Relaxed structures from a DFT study of antisite disorder in Mo3Al (Pm-3n); long-range order parameter 0.75, where 1 is ordered and 0 random

They can include metastable forms, forms that only their symmetry keeps from distorting, and reference structures, such as a clean host or a free molecule. Many lattices were held, and may come from another functional. Learned potentials proposed many of the starting structures, and made any amorphous part.

A periodic cell (48 Al and 144 Mo atoms), relaxed in PBEsol with the lattice free:
192
Lattice="0.0029 -9.8648 -9.853 -0.0052 -9.8565 9.8447 -14.7815 -0.0017 0.006" pbc="T T T"
Mo -7.367 -12.324 -7.359
Mo -13.546 -9.872 -7.385
Mo -11.094 -9.866 -7.42
Mo -6.159 -9.859 -7.385
Mo -3.688 -9.876 -7.387
Mo -1.23 -9.875 -7.392
Mo -8.62 -9.845 -7.381
Al -2.462 -7.416 -7.396
Mo -9.84 -12.315 -6.154
Mo -4.918 -12.308 -6.167
Mo -0.012 -12.309 -6.167
Mo 0.003 -7.423 -6.227
Mo -9.865 -7.395 -6.147
Mo -4.919 -7.399 -6.147
Mo -2.481 -6.17 -4.961
Mo -9.832 -14.776 -4.93
Mo -12.328 -13.568 -4.928
Al -7.381 -13.568 -4.927
Mo -2.468 -13.571 -4.944
Mo -12.319 -11.111 -4.941
Mo -2.471 -11.096 -4.922
Mo -7.408 -11.044 -4.897
Al -14.768 -9.858 -4.927
Al -4.931 -9.855 -4.915
Al -9.866 -9.844 -4.934
Mo -12.328 -8.631 -4.943
Mo -7.402 -8.622 -4.934
Mo -2.475 -8.634 -4.945
Mo -12.331 -6.17 -4.93
Mo -7.405 -6.146 -4.927
Al -14.774 -4.953 -4.923
Al -9.867 -4.942 -4.927
Al -4.934 -4.933 -4.906
Mo -14.776 -12.315 -3.698
Mo -9.861 -12.313 -3.691
Mo -4.946 -12.328 -3.707
Al -14.671 -7.4 -3.683
Mo -9.856 -7.393 -3.7
Mo -4.917 -7.406 -3.699
Mo -13.554 -14.799 -2.486
Mo -11.104 -14.814 -2.467
Mo -8.644 -14.814 -2.48
Mo -6.164 -14.807 -2.509
Mo -3.696 -14.809 -2.49
Mo -1.245 -14.801 -2.467
Al -12.317 -12.344 -2.47
Al -7.421 -12.313 -2.48
Mo -2.468 -12.293 -2.492
Mo -11.097 -9.856 -2.473
Mo -3.696 -9.855 -2.47
Al -6.192 -9.838 -2.495
Al -7.397 -7.393 -2.471
Al -2.455 -7.39 -2.467
Mo -11.087 -4.903 -2.47
Mo -8.611 -4.932 -2.464
Mo -6.154 -4.941 -2.461
Mo -3.753 -4.942 -2.463
Al -7.395 -2.479 -2.469
Al -7.399 -17.268 -2.44
Mo -13.484 -9.879 -2.449
Al -1.214 -9.879 -2.423
Mo -8.716 -9.85 -2.407
Al -12.302 -7.401 -2.44
Mo -13.475 -4.925 -2.423
Al -1.229 -4.885 -2.399
Al -2.491 -2.475 -2.447
Mo -0.017 -17.267 -1.253
Mo -4.934 -17.268 -1.248
Mo -9.861 -17.233 -1.23
Mo -9.869 -12.35 -1.228
Mo -4.936 -12.322 -1.208
Mo -0.001 -12.318 -1.244
Mo -14.759 -7.379 -1.158
Mo -9.845 -7.373 -1.227
Mo -4.901 -7.385 -1.224
Al -9.843 -2.46 -1.219
Mo -4.938 -2.459 -1.232
Mo -0.003 -2.465 -1.223
Mo -4.947 -9.835 -0.05
Mo -12.291 -18.475 -0.023
Al -7.384 -18.484 0.001
Mo -2.494 -18.501 -0.003
Mo -12.337 -16.025 -0.011
Mo -7.376 -15.953 0.002
Mo -2.445 -16.03 -0.011
Al -14.77 -14.791 -0.004
Al -9.872 -14.804 0.001
Mo -4.926 -14.809 -0.016
Mo -12.319 -13.578 -0.003
Mo -7.42 -13.549 -0.02
Mo -2.457 -13.55 -0.019
Mo -12.344 -11.112 -0.008
Mo -7.404 -11.069 -0.018
Mo -2.462 -11.103 -0.011
Al -14.772 -9.853 0.005
Mo -9.874 -9.852 0.029
Mo -12.314 -8.704 -0.004
Mo -7.391 -8.61 0.001
Mo -2.461 -8.626 -0.01
Al -12.306 -6.174 0.009
Mo -7.402 -6.171 0.003
Mo -2.484 -6.144 -0.018
Al -14.753 -4.924 0.009
Al -9.87 -4.89 0.007
Al -4.936 -4.915 0.006
Mo -7.388 -3.699 -0.007
Mo -2.449 -3.688 -0.007
Mo -12.329 -3.637 0.003
Mo -7.38 -1.302 0.013
Mo -12.293 -1.23 -0.012
Mo -2.466 -1.223 0.007
Al -9.813 -0.016 0.017
Al -4.949 -0.009 0.003
Mo -4.922 -17.26 1.236
Mo -0.008 -17.269 1.221
Mo -9.849 -17.239 1.236
Mo -14.778 -12.324 1.238
Mo -9.889 -12.333 1.22
Mo -4.922 -12.315 1.213
Mo -9.874 -7.372 1.239
Mo -4.915 -7.378 1.233
Mo -4.914 -2.452 1.222
Mo -0.003 -2.478 1.241
Mo -14.773 -7.385 1.25
Mo -9.83 -2.474 1.323
Al -12.312 -17.253 2.444
Al -7.392 -17.241 2.446
Mo -7.409 -12.316 2.445
Mo -1.235 -4.931 2.449
Mo -13.554 -14.785 2.472
Mo -11.094 -14.787 2.465
Mo -8.632 -14.796 2.464
Mo -6.152 -14.799 2.475
Mo -3.694 -14.799 2.483
Mo -1.237 -14.797 2.451
Al -12.325 -12.333 2.472
Mo -2.454 -12.329 2.479
Mo -13.561 -9.874 2.466
Mo -11.094 -9.873 2.479
Mo -3.687 -9.856 2.47
Mo -8.622 -9.84 2.482
Mo -6.155 -9.844 2.466
Mo -1.232 -9.847 2.464
Al -12.331 -7.414 2.457
Al -7.385 -7.39 2.468
Al -2.452 -7.384 2.452
Mo -13.553 -4.922 2.483
Mo -11.089 -4.93 2.465
Mo -8.613 -4.931 2.468
Mo -6.156 -4.923 2.471
Mo -3.679 -4.924 2.454
Al -12.322 -2.466 2.467
Al -2.461 -2.47 2.461
Mo -14.775 -12.333 3.681
Mo -9.864 -12.325 3.696
Mo -4.946 -12.321 3.672
Mo -14.778 -7.407 3.708
Mo -9.877 -7.41 3.707
Mo -4.908 -7.404 3.68
Mo -12.332 -13.563 4.936
Mo -7.397 -13.567 4.943
Mo -12.322 -11.1 4.94
Mo -7.394 -11.105 4.94
Mo -2.458 -11.098 4.931
Al -9.861 -9.869 4.933
Al -0.003 -9.873 4.931
Al -4.923 -9.849 4.933
Mo -12.311 -8.63 4.931
Mo -7.402 -8.631 4.929
Mo -2.454 -8.633 4.91
Mo -12.336 -6.16 4.922
Mo -7.395 -6.228 4.928
Mo -2.467 -6.165 4.917
Al -4.931 -4.946 4.902
Al -0.019 -4.931 4.918
Mo -2.457 -13.57 4.969
Mo -9.848 -12.342 6.094
Mo -4.935 -12.318 6.143
Mo -4.936 -7.392 6.149
Mo -0.02 -7.412 6.148
Mo -0.024 -12.345 6.153
Mo -9.87 -7.41 6.153
Al -13.543 -9.871 7.343
Al -12.294 -12.305 7.365
Mo -11.022 -9.864 7.411
Mo -8.623 -9.886 7.372
Mo -6.152 -9.869 7.383
Mo -3.7 -9.864 7.392
Mo -1.279 -9.861 7.393
Al -12.32 -7.411 7.381
Al -2.481 -7.408 7.372
Mo -14.746 -9.87 9.808

A periodic cell (48 Al and 144 Mo atoms), relaxed in PBEsol with the lattice free:
192
Lattice="4.9265 -9.8613 4.9251 14.7816 4.9353 0.0068 0.008 4.9318 14.7692" pbc="T T T"
Al 14.772 4.929 0.015
Mo 9.858 2.485 1.236
Mo 14.769 2.482 1.242
Mo 7.392 -2.476 2.449
Mo 7.349 2.494 2.442
Al 2.455 -2.459 2.47
Al 1.23 -0.012 2.45
Mo 3.767 -0.014 2.485
Mo 6.155 0.019 2.452
Mo 8.623 0.023 2.462
Mo 11.082 0.008 2.463
Mo 13.558 0.011 2.456
Mo 16.006 0.018 2.461
Al 12.323 2.465 2.457
Mo 13.493 4.932 2.455
Mo 4.929 -2.483 3.692
Mo 9.863 -2.452 3.692
Mo 14.788 -2.451 3.699
Mo 9.867 2.474 3.697
Mo 14.77 2.48 3.704
Mo 4.936 2.466 3.766
Mo 7.409 -8.641 4.914
Mo 7.41 -6.168 4.925
Mo 12.321 -6.13 4.917
Al 4.928 -4.949 4.933
Al 9.87 -4.889 4.917
Al 14.785 -4.912 4.924
Mo 2.462 -3.716 4.939
Mo 7.403 -3.683 4.921
Mo 12.328 -3.67 4.923
Mo 17.246 -3.695 4.909
Mo 2.467 -1.253 4.926
Mo 7.387 -1.233 4.922
Mo 12.339 -1.218 4.922
Mo 17.24 -1.231 4.928
Al 4.92 -0.021 4.944
Al 9.875 0.008 4.918
Al 14.79 0.007 4.926
Mo 2.468 1.206 4.927
Mo 7.395 1.244 4.921
Mo 12.333 1.235 4.919
Mo 7.405 3.699 4.936
Mo 12.341 3.694 4.936
Al 9.877 4.926 4.916
Al 14.782 4.916 4.914
Mo 4.914 -7.416 6.146
Mo 4.927 -2.494 6.15
Al 9.813 -7.396 6.18
Mo 9.856 -2.452 6.152
Mo 14.793 -2.461 6.154
Mo 4.93 2.451 6.152
Mo 9.861 2.455 6.161
Mo 14.795 2.458 6.164
Al 7.396 -7.441 7.4
Mo 6.152 -4.985 7.382
Mo 8.625 -4.98 7.381
Mo 3.705 -4.938 7.383
Mo 11.085 -4.92 7.382
Mo 13.547 -4.922 7.385
Mo 16.009 -4.943 7.378
Al 2.46 -2.477 7.405
Mo 7.395 -2.504 7.403
Al 12.337 -2.455 7.379
Al 17.24 -2.462 7.377
Mo 1.218 0.021 7.391
Mo 3.708 0.005 7.397
Mo 6.174 -0.006 7.403
Mo 8.613 -0.016 7.376
Mo 11.087 0.007 7.381
Mo 13.563 -0.003 7.396
Mo 16.017 0.005 7.39
Al 2.459 2.457 7.381
Mo 7.387 2.466 7.425
Al 12.338 2.453 7.387
Mo 8.627 4.949 7.386
Mo 11.097 4.926 7.386
Mo 13.551 4.92 7.399
Mo 4.902 -7.425 8.624
Mo 4.921 -2.499 8.603
Mo 9.871 -2.474 8.627
Mo 14.801 -2.47 8.625
Mo 4.887 2.448 8.618
Mo 9.878 2.476 8.627
Mo 14.792 2.455 8.613
Mo 14.803 7.379 8.622
Mo 7.385 -6.172 9.841
Mo 12.324 -3.703 9.839
Mo 17.255 -3.717 9.84
Al 2.445 -1.263 9.83
Mo 12.343 -1.22 9.849
Mo 17.256 -1.245 9.85
Mo 9.858 0.004 9.846
Mo 2.467 1.22 9.821
Al 2.483 3.71 9.845
Mo 12.307 3.701 9.844
Al 4.931 -4.956 9.852
Al 9.853 -4.941 9.852
Mo 7.384 -3.716 9.856
Mo 7.37 -1.245 9.858
Al 4.879 -0.01 9.853
Al 14.797 -0.004 9.851
Mo 17.245 1.146 9.883
Mo 7.367 1.235 9.875
Mo 12.347 1.218 9.875
Mo 7.396 3.73 9.856
Al 9.862 4.949 9.858
Al 14.814 4.919 9.866
Mo 12.335 6.11 9.883
Mo 4.925 -7.426 11.079
Mo 4.908 -2.486 11.077
Mo 9.846 -2.466 11.068
Mo 14.811 -2.474 11.097
Mo 4.927 2.462 11.073
Mo 9.848 2.486 11.071
Mo 14.824 2.466 11.086
Mo 14.775 7.376 11.096
Mo 6.172 -4.951 12.317
Mo 8.638 -4.944 12.32
Mo 11.108 -4.915 12.324
Mo 7.356 -2.444 12.323
Mo 12.331 -2.438 12.312
Mo 3.635 0.011 12.29
Al 6.165 0.023 12.297
Mo 8.699 -0.007 12.304
Mo 11.105 0.032 12.336
Mo 13.56 0.027 12.317
Mo 16.015 -0.009 12.333
Mo 18.492 -0.003 12.345
Al 2.459 2.485 12.282
Al 7.399 2.477 12.313
Al 12.312 2.509 12.308
Al 17.243 2.464 12.324
Mo 8.633 4.946 12.309
Al 13.538 4.932 12.317
Mo 3.705 4.956 12.296
Mo 6.16 4.962 12.286
Mo 11.014 4.954 12.34
Mo 16.066 4.954 12.315
Al 12.306 7.383 12.313
Mo 17.286 -2.445 12.366
Mo 4.916 -2.464 13.541
Mo 9.868 -2.453 13.534
Mo 14.82 -2.454 13.539
Mo 4.909 2.457 13.547
Mo 9.85 2.48 13.551
Mo 14.802 2.489 13.551
Mo 9.847 7.422 13.553
Mo 14.794 7.407 13.555
Mo 4.936 -0.015 14.744
Mo 12.317 8.642 14.746
Al 4.984 -4.92 14.787
Al 9.848 -4.92 14.773
Mo 12.329 -3.679 14.783
Mo 7.394 -3.633 14.771
Mo 7.395 -1.219 14.782
Mo 12.33 -1.208 14.793
Al 17.251 -1.242 14.828
Al 9.861 0.027 14.783
Al 14.753 0.03 14.783
Mo 2.434 1.244 14.763
Mo 12.324 1.25 14.753
Mo 7.381 1.259 14.763
Al 17.258 1.27 14.793
Mo 2.495 3.701 14.768
Mo 7.383 3.712 14.76
Mo 12.319 3.711 14.756
Mo 17.248 3.785 14.782
Al 4.935 4.904 14.75
Al 9.851 4.947 14.782
Al 14.772 4.947 14.765
Mo 7.386 6.187 14.78
Mo 12.301 6.18 14.76
Mo 9.876 -2.454 15.931
Mo 4.928 -2.465 16.015
Mo 14.776 -2.448 16.008
Mo 4.905 2.458 15.989
Mo 9.871 2.483 16.008
Mo 14.806 2.489 16.016
Mo 6.159 -4.92 17.239
Al 7.407 -2.473 17.23
Al 12.319 -2.447 17.228
Mo 3.709 0.009 17.241
Mo 6.156 -0.014 17.244
Mo 8.636 -0.026 17.231
Mo 11.105 0.026 17.223
Mo 13.56 0.027 17.232
Mo 16.014 0.01 17.227
Al 12.343 2.484 17.227
Al 17.253 2.49 17.233
Mo 18.476 0.005 17.251
Al 9.874 -2.454 18.441
Mo 4.933 -2.465 18.469

A periodic cell (48 Al and 144 Mo atoms), relaxed in PBEsol with the lattice free:
192
Lattice="-0.0017 -9.842 -9.8506 0.0075 -9.8428 9.8512 -14.791 -4.9169 -0.0068" pbc="T T T"
Mo -9.846 -12.296 -8.607
Mo -4.942 -12.307 -8.62
Mo -13.563 -14.766 -7.388
Mo -11.08 -14.756 -7.39
Mo -8.62 -14.754 -7.386
Al -12.322 -12.312 -7.386
Al -7.404 -12.291 -7.393
Mo -2.46 -12.295 -7.385
Mo -6.165 -9.844 -7.387
Mo -3.705 -9.831 -7.392
Mo -1.238 -9.836 -7.365
Mo -14.771 -17.237 -6.161
Mo -14.786 -12.314 -6.151
Mo -9.853 -12.302 -6.168
Mo -4.942 -12.304 -6.178
Al -4.939 -9.836 -4.952
Mo -12.313 -18.441 -4.915
Mo -12.302 -15.989 -4.929
Mo -7.375 -15.987 -4.949
Al -14.783 -14.772 -4.928
Al -9.846 -14.773 -4.94
Al -4.94 -14.775 -4.946
Mo -12.313 -13.538 -4.924
Mo -7.397 -13.526 -4.929
Mo -2.467 -13.529 -4.908
Mo -12.331 -11.076 -4.926
Mo -7.403 -11.075 -4.917
Mo -2.48 -11.07 -4.902
Al -9.859 -9.846 -4.936
Mo -7.396 -8.608 -4.912
Mo -2.463 -8.614 -4.916
Mo -2.459 -6.14 -4.922
Al 0 -4.919 -4.923
Mo -9.827 -17.226 -3.693
Al -4.953 -17.217 -3.715
Mo -9.856 -12.306 -3.729
Mo -4.919 -12.309 -3.711
Mo -0.018 -12.335 -3.705
Mo -9.864 -7.386 -3.689
Mo -4.925 -7.375 -3.704
Mo -0.007 -7.379 -3.715
Al -13.565 -19.713 -2.479
Mo -11.041 -19.686 -2.47
Mo -8.618 -19.662 -2.464
Mo -12.35 -17.253 -2.476
Al -7.374 -17.216 -2.456
Mo -2.483 -17.228 -2.513
Mo -13.55 -14.758 -2.48
Mo -11.062 -14.763 -2.484
Mo -8.625 -14.769 -2.475
Mo -6.169 -14.77 -2.468
Mo -3.72 -14.761 -2.464
Mo -1.315 -14.763 -2.46
Al -12.324 -12.32 -2.464
Al -7.412 -12.298 -2.47
Al -2.458 -12.284 -2.45
Mo -1.142 -9.858 -2.458
Mo -13.578 -9.835 -2.477
Mo -11.11 -9.846 -2.488
Al -6.183 -9.849 -2.465
Al -3.676 -9.821 -2.482
Al -7.399 -7.386 -2.464
Al -2.439 -7.381 -2.459
Mo -6.143 -4.921 -2.473
Mo -3.709 -4.93 -2.479
Mo -1.243 -4.919 -2.47
Mo -8.71 -9.832 -2.448
Mo -12.359 -7.359 -2.438
Mo -9.866 -12.33 -1.252
Mo -4.934 -12.254 -1.251
Mo -4.936 -7.426 -1.265
Mo -14.768 -22.133 -1.213
Mo -9.846 -17.218 -1.235
Mo -4.915 -17.208 -1.195
Mo -14.773 -12.295 -1.233
Mo 0.003 -12.331 -1.21
Mo -9.847 -7.387 -1.217
Mo -0.03 -2.436 -1.219
Mo -12.287 -23.368 -0.006
Mo -12.3 -20.898 0.009
Mo -7.389 -20.905 -0.002
Al -9.835 -19.685 0.004
Al -4.947 -19.677 0.005
Mo -12.307 -18.452 -0.022
Mo -2.471 -18.451 0.02
Mo -7.393 -18.448 0
Mo -12.296 -16.002 -0.015
Mo -7.385 -15.99 0
Mo -2.452 -15.993 0.023
Al -14.77 -14.77 -0.011
Al -9.83 -14.777 0
Al -0.002 -14.776 -0.008
Al -4.932 -14.743 0.002
Mo -12.297 -13.619 0.006
Mo -7.393 -13.536 -0.009
Mo -2.468 -13.539 -0.012
Al -12.376 -11.08 -0.011
Mo -7.404 -11.056 -0.017
Mo -2.458 -11.069 0.013
Mo -9.922 -9.873 0.005
Mo -4.902 -9.828 -0.006
Mo -12.328 -8.567 -0.014
Mo -7.406 -8.614 -0.01
Mo -2.445 -8.621 -0.025
Mo -12.313 -6.127 -0.005
Mo -7.387 -6.146 -0.006
Mo -2.471 -6.133 0.002
Al -9.827 -4.909 0.002
Al -4.935 -4.935 -0.014
Al -0.001 -4.908 -0.013
Mo -7.386 -3.68 -0.008
Mo -2.47 -3.691 -0.013
Mo -2.481 -1.22 -0.007
Mo -14.767 -12.3 1.146
Mo -9.886 -12.298 1.149
Mo -14.782 -17.244 1.244
Mo -9.843 -17.229 1.238
Mo -4.92 -17.203 1.233
Mo -4.954 -12.289 1.231
Mo -9.859 -7.374 1.233
Mo -4.932 -7.385 1.225
Mo 0.002 -2.461 1.243
Mo -0.005 -17.226 1.26
Al -12.332 -12.302 2.445
Mo -6.224 -9.872 2.449
Mo -13.569 -9.816 2.429
Mo -11.096 -9.842 2.437
Al -2.434 -7.392 2.427
Mo -13.55 -19.692 2.458
Mo -11.087 -19.696 2.46
Mo -8.622 -19.671 2.474
Mo -12.304 -17.205 2.461
Al -7.376 -17.222 2.465
Al -2.466 -17.215 2.49
Mo -13.544 -14.765 2.462
Mo -11.069 -14.752 2.47
Mo -8.62 -14.776 2.467
Mo -6.15 -14.753 2.468
Mo -3.692 -14.758 2.471
Mo -1.217 -14.759 2.467
Al -7.436 -12.314 2.453
Mo -2.485 -12.258 2.452
Mo -8.622 -9.832 2.451
Al -3.703 -9.817 2.469
Mo -1.165 -9.827 2.455
Al -12.314 -7.371 2.468
Al -7.407 -7.37 2.456
Mo -6.168 -4.895 2.463
Mo -3.703 -4.924 2.452
Mo -1.251 -4.939 2.46
Mo -4.936 -7.395 3.597
Mo -14.775 -17.205 3.683
Mo -9.84 -17.219 3.697
Mo -4.934 -17.215 3.69
Al -14.782 -12.286 3.685
Al -9.861 -12.291 3.69
Mo -4.96 -12.283 3.678
Mo -9.863 -7.408 3.695
Mo -12.309 -18.448 4.916
Mo -7.384 -15.996 4.936
Al -4.929 -14.752 4.917
Al -9.836 -14.747 4.936
Mo -12.285 -13.546 4.948
Mo -7.4 -13.537 4.943
Mo -2.469 -13.545 4.919
Mo -7.401 -11.078 4.945
Mo -2.46 -11.079 4.915
Al -9.839 -9.856 4.925
Al -4.952 -9.832 4.91
Al -0.003 -9.814 4.95
Mo -7.383 -8.604 4.921
Mo -2.476 -8.634 4.88
Mo -2.492 -6.125 4.883
Al -0.003 -4.955 4.939
Mo -12.303 -16.014 4.963
Mo -12.3 -11.057 4.966
Mo -0.009 -12.284 6.147
Mo -9.843 -12.295 6.227
Mo -4.93 -12.29 6.153
Mo -0.019 -7.386 6.238
Mo -8.598 -14.772 7.379
Al -13.549 -14.728 7.368
Mo -11.024 -14.747 7.405
Al -12.289 -12.291 7.396
Al -7.381 -12.3 7.397
Al -2.479 -12.311 7.374
Mo -6.162 -9.835 7.393
Mo -3.719 -9.84 7.395
Mo -1.282 -9.841 7.403
Mo -9.851 -12.292 8.633
Mo -4.916 -12.303 8.623
Mo -14.761 -14.741 9.825
